Relaxed structures: Fm-3m Rh(100) on R-3m B6O(01-12)

4 cells of Rh(100) on 1 of B6O(01-12), with [01-1] along [01-1-1]; the film is strained by +0.1% and −4.4% in the plane and +1.9% along its normal. The learned potential PET-MAD placed the film on the substrate, for up to three pairs of terminations. DFT then relaxed up to 6 Å on each side of the interface, with the rest of the substrate held and the rest of the film rigid, and the same atoms of each slab alone.

The interface (60 B, 10 O and 28 Rh atoms), relaxed in r2SCAN+rVV10:
98
Lattice="5.1304 0 0 0 5.3727 0 0 0 44.8" pbc="T T F"
B 0.871 2.69 7.027
B 2.248 1.88 7.289
B 2.247 3.498 7.294
O 0.12 0.002 7.6
B 0.741 1.202 7.953
B 0.742 4.173 7.954
B 3.31 2.689 8.389
B 4.955 2.688 8.42
B 2.32 1.252 8.889
B 2.316 4.124 8.893
O 2.938 0 9.345
B 0.782 1.81 9.655
B 0.781 3.564 9.657
B 2.293 2.687 9.905
B 3.664 0 10.637
B 0.052 0.896 10.867
B 0.05 4.478 10.868
O 2.999 2.687 11.22
B 3.636 1.412 11.66
B 3.636 3.961 11.66
B 0.977 0 12.098
B 2.665 0 12.13
B 0.006 1.412 12.568
B 0.006 3.961 12.568
O 0.632 2.686 13.017
B 3.597 0.89 13.358
B 3.597 4.483 13.358
B 5.115 0 13.608
B 1.341 2.686 14.326
B 2.858 1.796 14.576
B 2.858 3.576 14.576
O 0.693 0 14.917
B 1.319 1.275 15.366
B 1.319 4.098 15.366
B 0.348 2.686 15.836
B 3.791 2.686 15.804
B 2.819 1.275 16.274
B 2.819 4.098 16.274
O 3.445 0 16.723
B 1.28 1.796 17.064
B 1.28 3.576 17.064
B 2.797 2.686 17.314
B 4.154 0 18.032
B 0.541 0.89 18.282
B 0.541 4.483 18.282
O 3.507 2.686 18.623
B 4.132 1.412 19.072
B 4.132 3.961 19.072
B 1.473 0 19.51
B 3.161 0 19.543
B 0.502 1.412 19.98
B 0.502 3.961 19.98
O 1.126 2.686 20.437
B 4.091 0.89 20.768
B 4.091 4.482 20.768
B 0.479 0 21.017
B 1.831 2.686 21.753
B 3.36 1.795 21.992
B 3.36 3.578 21.992
O 1.197 0 22.319
B 1.818 1.263 22.783
B 1.818 4.109 22.783
B 4.301 2.686 23.203
B 0.853 2.686 23.269
B 3.367 1.236 23.686
B 3.367 4.136 23.686
O 3.986 0 24.113
B 1.828 1.73 24.477
B 1.829 3.642 24.477
B 3.346 2.686 24.697
Rh 1.667 0.001 26.037
Rh 4.291 5.371 26.326
Rh 1.742 2.687 26.397
Rh 4.34 2.685 26.498
Rh 0.489 1.3 28.274
Rh 3.044 1.321 28.268
Rh 3.044 4.049 28.268
Rh 0.489 4.07 28.273
Rh 1.765 2.685 30.174
Rh 4.331 2.685 30.174
Rh 1.771 5.372 30.195
Rh 4.335 5.372 30.203
Rh 0.486 1.342 32.116
Rh 3.051 1.342 32.116
Rh 0.486 4.028 32.116
Rh 3.051 4.028 32.116
Rh 1.769 2.686 34.045
Rh 4.334 2.686 34.045
Rh 1.769 5.372 34.045
Rh 4.334 5.372 34.045
Rh 0.488 1.34 35.965
Rh 3.053 1.34 35.965
Rh 0.488 4.026 35.965
Rh 3.053 4.026 35.965
Rh 1.774 2.682 37.834
Rh 4.339 2.682 37.834
Rh 1.774 5.369 37.834
Rh 4.339 5.369 37.834

The slab of R-3m B6O(01-12) alone (60 B and 10 O atoms), relaxed in r2SCAN+rVV10:
70
Lattice="5.1304 0 0 0 5.3727 0 0 0 30.72" pbc="T T F"
B 0.871 2.69 6.564
B 2.248 1.88 6.826
B 2.247 3.498 6.831
O 0.12 0.002 7.137
B 0.741 1.202 7.491
B 0.742 4.173 7.491
B 3.31 2.689 7.926
B 4.955 2.688 7.957
B 2.32 1.252 8.427
B 2.316 4.124 8.43
O 2.938 0 8.882
B 0.782 1.81 9.192
B 0.781 3.564 9.194
B 2.293 2.687 9.442
B 3.664 0 10.174
B 0.052 0.896 10.404
B 0.05 4.478 10.406
O 2.999 2.687 10.757
B 3.636 1.412 11.197
B 3.636 3.961 11.197
B 0.977 0 11.635
B 2.665 0 11.667
B 0.006 1.412 12.105
B 0.006 3.961 12.105
O 0.632 2.686 12.554
B 3.597 0.89 12.895
B 3.597 4.483 12.895
B 5.115 0 13.145
B 1.341 2.686 13.863
B 2.858 1.796 14.113
B 2.858 3.576 14.113
O 0.693 0 14.454
B 1.319 1.275 14.903
B 1.319 4.098 14.903
B 3.791 2.686 15.341
B 0.348 2.686 15.373
B 2.819 1.275 15.811
B 2.819 4.098 15.811
O 3.445 0 16.26
B 1.28 1.796 16.601
B 1.28 3.576 16.601
B 2.797 2.686 16.851
B 4.154 0 17.57
B 0.541 0.89 17.819
B 0.541 4.483 17.819
O 3.507 2.686 18.16
B 4.132 1.412 18.609
B 4.132 3.961 18.609
B 1.473 0 19.047
B 3.161 0 19.08
B 0.502 1.412 19.517
B 0.502 3.961 19.517
O 1.131 2.686 19.968
B 4.093 0.891 20.308
B 4.093 4.482 20.309
B 0.478 0 20.55
B 1.846 2.687 21.276
B 3.364 1.806 21.532
B 3.363 3.567 21.532
O 1.197 0 21.846
B 1.825 1.251 22.3
B 1.824 4.123 22.3
B 4.321 2.687 22.75
B 0.841 2.687 22.777
B 3.396 1.2 23.237
B 3.396 4.173 23.236
O 3.995 0 23.616
B 1.903 1.889 23.892
B 1.903 3.485 23.892
B 3.259 2.687 24.138

The strained slab of Fm-3m Rh(100) alone (28 Rh atoms), relaxed in r2SCAN+rVV10:
28
Lattice="5.1304 0 0 0 5.3727 0 0 0 25.6" pbc="T T F"
Rh 1.772 2.683 7.082
Rh 4.337 2.681 7.082
Rh 1.77 5.368 7.084
Rh 4.335 5.367 7.083
Rh 0.484 1.339 8.951
Rh 3.049 1.339 8.952
Rh 0.484 4.024 8.952
Rh 3.049 4.025 8.952
Rh 1.765 2.683 10.874
Rh 4.33 2.683 10.874
Rh 1.765 5.37 10.874
Rh 4.33 5.37 10.874
Rh 0.482 1.341 12.801
Rh 3.048 1.341 12.801
Rh 0.482 4.028 12.801
Rh 3.048 4.028 12.801
Rh 1.766 2.685 14.729
Rh 4.331 2.685 14.729
Rh 1.766 5.371 14.729
Rh 4.331 5.371 14.729
Rh 0.485 1.339 16.65
Rh 3.05 1.339 16.65
Rh 0.485 4.025 16.65
Rh 3.05 4.025 16.65
Rh 1.771 2.682 18.518
Rh 4.336 2.682 18.518
Rh 1.771 5.368 18.518
Rh 4.336 5.368 18.518
